Relaxed surfaces of IrSc2O6 (P321)

Miller indices refer to the conventional cell with roughly a = 8.8 Å, c = 4.7 Å. A slab's termination, or an adsorbate's site, needn't be the most stable one. Unless it was free, the lattice is the bulk crystal's, which may come from another functional.

A (10-11) slab (18 Ir, 108 O and 36 Sc atoms), relaxed in r2SCAN with the first 64 atoms held:
162
Lattice="8.7339 0 0 0 17.8912 0 0 0 27.0624" pbc="T T F"
O 3.014 1.824 11.497
O 5.771 1.75 11.544
Sc 6.116 3.825 11.516
O 3.014 5.826 11.535
O 5.771 5.9 11.488
O 1.404 10.696 11.544
O 7.381 10.77 11.497
Sc 1.749 12.771 11.516
O 1.404 14.846 11.488
O 7.381 14.772 11.535
O 8.621 5.888 11.79
O 4.254 14.834 11.79
Sc 7.139 7.437 12.06
Sc 2.772 16.382 12.06
Sc 1.309 1.908 12.727
Sc 5.676 10.854 12.727
O 5.674 8.709 12.813
O 8.683 8.714 12.795
O 1.307 17.654 12.813
O 4.316 17.66 12.795
Ir 4.367 1.692 12.86
O 4.506 3.61 12.92
O 2.921 8.505 12.942
Ir 0 10.637 12.86
O 0.139 12.555 12.92
O 7.288 17.45 12.942
O 1.441 3.944 13.017
O 5.808 12.89 13.017
O 7.406 3.778 13.122
O 3.039 12.724 13.122
Ir 0 5.1 13.535
Sc 3.19 5.1 13.535
Ir 4.367 14.046 13.535
Sc 7.557 14.046 13.535
O 7.406 6.422 13.949
O 3.039 15.368 13.949
O 2.921 1.696 14.129
O 1.441 6.257 14.054
O 7.288 10.642 14.129
O 5.808 15.202 14.054
O 4.506 6.591 14.15
Ir 4.367 8.509 14.211
O 0.139 15.537 14.15
Ir 0 17.454 14.211
O 5.674 1.492 14.258
O 8.683 1.487 14.276
Sc 1.309 8.293 14.344
O 1.307 10.438 14.258
O 4.316 10.432 14.276
Sc 5.676 17.238 14.344
Sc 7.139 2.764 15.011
Sc 2.772 11.71 15.011
O 8.621 4.312 15.281
O 4.254 13.258 15.281
O 3.014 4.375 15.535
O 5.771 8.451 15.527
O 7.381 13.32 15.535
O 1.404 17.396 15.527
O 5.771 4.3 15.582
Sc 6.116 6.375 15.555
O 3.014 8.376 15.574
O 1.404 13.246 15.582
Sc 1.749 15.321 15.555
O 7.381 17.322 15.574
O 6.023 3.439 7.26
O 1.257 8.471 7.312
O 1.656 12.385 7.26
O 5.624 17.416 7.312
O 7.29 8.224 7.497
O 2.923 17.169 7.497
Sc 6.008 1.586 7.684
Sc 1.641 10.532 7.684
O 8.703 3.429 7.769
O 4.336 12.374 7.769
Sc 7.054 4.81 8.15
Sc 2.687 13.756 8.15
O 8.705 6.226 8.636
Ir 0.019 8.15 8.633
O 4.338 15.172 8.636
Ir 4.386 17.096 8.633
O 5.649 6.219 8.733
O 1.282 15.165 8.733
O 4.413 1.223 8.807
O 0.046 10.169 8.807
O 1.508 1.443 8.9
O 2.955 5.911 8.94
Sc 5.817 8.319 8.927
O 5.875 10.389 8.9
O 7.322 14.856 8.94
Sc 1.45 17.265 8.927
O 7.468 1.24 8.998
O 3.102 10.186 8.998
Ir 0.069 2.61 9.407
Ir 4.436 11.555 9.407
Sc 3.158 2.562 9.666
Sc 7.525 11.508 9.666
O 7.415 3.869 9.929
O 3.048 12.814 9.929
O 1.487 3.787 9.992
O 1.368 7.971 10.047
O 5.854 12.732 9.992
O 5.735 16.917 10.047
O 4.544 4.019 10.08
Ir 4.332 5.954 10.146
O 7.368 8.113 10.125
O 0.177 12.965 10.08
Ir 8.699 14.899 10.146
O 3.001 17.059 10.125
Sc 1.293 5.845 10.221
Sc 5.66 14.791 10.221
O 4.312 7.901 10.254
O 8.679 16.846 10.254
Sc 7.184 0.248 10.913
Sc 2.817 9.194 10.913
O 8.692 1.759 11.186
O 4.325 10.704 11.186
O 0 8.426 15.948
O 4.367 17.372 15.948
Sc 2.864 0.949 16.102
Sc 7.231 9.895 16.102
Sc 1.329 4.452 16.764
Sc 5.696 13.398 16.764
O 4.354 2.284 16.863
Ir 4.331 4.238 16.932
O 8.721 11.23 16.863
Ir 8.698 13.184 16.932
O 7.216 2.017 16.962
O 1.38 2.194 16.973
O 4.517 6.172 17.029
O 2.849 10.963 16.962
O 5.747 11.139 16.973
O 0.15 15.117 17.029
O 7.399 6.312 17.131
O 3.032 15.258 17.131
O 1.447 6.428 17.247
O 5.814 15.374 17.247
Sc 3.112 7.632 17.407
Sc 7.479 16.578 17.407
Ir 8.702 7.663 17.776
Ir 4.335 16.609 17.776
O 3.115 0.062 18.08
O 2.948 4.234 18.132
O 7.482 9.008 18.08
O 7.315 13.18 18.132
O 0.053 0.105 18.195
Ir 8.652 1.932 18.159
O 4.42 9.051 18.195
Ir 4.285 10.878 18.159
Sc 5.688 1.857 18.337
O 0 3.916 18.277
O 1.484 8.763 18.311
Sc 1.321 10.803 18.337
O 4.367 12.861 18.277
O 5.851 17.708 18.311
O 5.642 3.995 18.408
O 1.275 12.94 18.408
Sc 7.3 5.158 18.712
Sc 2.933 14.104 18.712
O 8.401 6.755 19.39
O 4.034 15.7 19.39
O 7.371 2.013 19.527
O 3.004 10.959 19.527

A (11-20) slab (18 Ir, 108 O and 36 Sc atoms), relaxed in r2SCAN with the first 54 atoms held:
162
Lattice="9.5526 0 0 0 15.1276 0 0 0 26.9777" pbc="T T F"
Sc 0 2.763 11.817
Sc 4.776 2.763 11.817
Sc 0 12.365 11.817
Sc 4.776 12.365 11.817
O 1.316 4.368 11.966
O 6.092 4.368 11.966
O 3.46 10.759 11.966
O 8.237 10.759 11.966
O 3.721 0.897 12.085
O 8.497 0.897 12.085
O 3.473 5.882 12.059
O 8.249 5.882 12.059
O 1.304 9.245 12.059
O 6.08 9.245 12.059
O 1.055 14.23 12.085
O 5.832 14.23 12.085
Sc 0 7.564 12.236
Sc 4.776 7.564 12.236
O 1.055 1.598 13.299
O 5.832 1.598 13.299
O 3.721 13.529 13.299
O 8.497 13.529 13.299
Ir 0 0 13.412
Ir 4.776 0 13.412
O 3.473 3.451 13.361
O 8.249 3.451 13.361
Ir 2.391 5.043 13.412
Ir 7.167 5.043 13.412
Ir 2.385 10.085 13.412
Ir 7.161 10.085 13.412
O 1.304 11.677 13.361
O 6.08 11.677 13.361
O 1.316 6.632 13.551
O 6.092 6.632 13.551
O 3.46 8.496 13.551
O 8.237 8.496 13.551
Sc 2.388 2.268 14.721
Sc 7.164 2.268 14.721
O 1.316 4.127 14.719
O 6.092 4.127 14.719
O 3.46 11 14.719
O 8.237 11 14.719
Sc 2.388 12.86 14.721
Sc 7.164 12.86 14.721
O 3.473 5.794 14.816
O 8.249 5.794 14.816
O 1.304 9.333 14.816
O 6.08 9.333 14.816
O 3.721 0.701 14.853
O 8.497 0.701 14.853
O 1.055 14.427 14.853
O 5.832 14.427 14.853
Sc 2.388 7.564 15.161
Sc 7.164 7.564 15.161
O 3.502 3.034 7.5
O 8.278 3.034 7.5
O 1.274 12.094 7.5
O 6.05 12.094 7.5
O 0.72 6.395 7.661
O 5.496 6.395 7.661
O 4.057 8.733 7.661
O 8.833 8.733 7.661
O 1.303 1.53 7.768
O 6.08 1.53 7.768
O 3.473 13.598 7.768
O 8.249 13.598 7.768
Sc 0 0 8.092
Sc 4.776 0 8.092
Sc 4.48 4.628 8.25
Sc 9.256 4.628 8.25
Sc 0.297 10.499 8.25
Sc 5.073 10.499 8.25
Ir 2.43 2.45 8.927
Ir 7.206 2.45 8.927
Ir 0 7.564 8.905
Ir 4.776 7.564 8.905
Ir 2.347 12.678 8.927
Ir 7.123 12.678 8.927
O 1.447 4.089 8.951
O 6.223 4.089 8.951
O 3.413 6.17 8.959
O 8.19 6.17 8.959
O 1.363 8.957 8.959
O 6.139 8.957 8.959
O 3.329 11.038 8.951
O 8.106 11.038 8.951
O 3.506 0.88 9.261
O 8.282 0.88 9.261
O 1.27 14.247 9.261
O 6.047 14.247 9.261
O 3.665 3.56 10.107
O 8.441 3.56 10.107
O 1.111 11.568 10.107
O 5.888 11.568 10.107
Sc 2.325 5.341 10.415
Sc 7.101 5.341 10.415
Sc 2.451 9.787 10.415
Sc 7.227 9.787 10.415
O 1.414 1.84 10.486
O 6.191 1.84 10.486
O 0.892 6.71 10.462
O 5.669 6.71 10.462
O 3.884 8.418 10.462
O 8.66 8.418 10.462
O 3.362 13.288 10.486
O 8.138 13.288 10.486
Sc 2.388 0 10.85
Sc 7.164 0 10.85
Sc 4.713 4.759 16.097
Sc 9.489 4.759 16.097
Sc 0.063 10.368 16.097
Sc 4.84 10.368 16.097
O 3.345 3.263 16.35
O 8.122 3.263 16.349
O 1.431 11.865 16.349
O 6.207 11.865 16.35
O 1.341 1.604 16.419
O 6.117 1.604 16.419
O 3.436 13.524 16.419
O 8.212 13.524 16.419
Sc 0 0 16.592
Sc 4.776 0 16.592
O 1.18 6.602 16.608
O 5.957 6.602 16.608
O 3.596 8.526 16.608
O 8.372 8.526 16.608
O 1.037 3.997 17.637
O 5.813 3.997 17.637
O 3.801 5.946 17.646
O 8.578 5.946 17.646
O 0.975 9.182 17.646
O 5.751 9.182 17.646
O 3.739 11.131 17.637
O 8.516 11.131 17.637
Ir 2.299 2.548 17.844
Ir 7.075 2.548 17.844
Ir 2.477 12.58 17.844
Ir 7.254 12.58 17.844
Ir 0 7.564 17.912
Ir 4.776 7.564 17.912
O 3.534 1.009 17.964
O 8.31 1.009 17.964
O 1.242 14.119 17.964
O 6.019 14.119 17.964
Sc 2.121 5.416 18.475
Sc 6.898 5.416 18.475
Sc 2.655 9.712 18.475
Sc 7.431 9.712 18.475
O 3.087 3.693 19.083
O 7.864 3.693 19.083
O 1.689 11.435 19.083
O 6.465 11.435 19.083
Sc 2.388 0 19.205
Sc 7.164 0 19.205
O 1.335 1.68 19.216
O 6.111 1.68 19.216
O 3.441 13.447 19.216
O 8.218 13.447 19.216
O 1.106 6.913 19.269
O 5.882 6.913 19.269
O 3.67 8.214 19.269
O 8.447 8.215 19.269
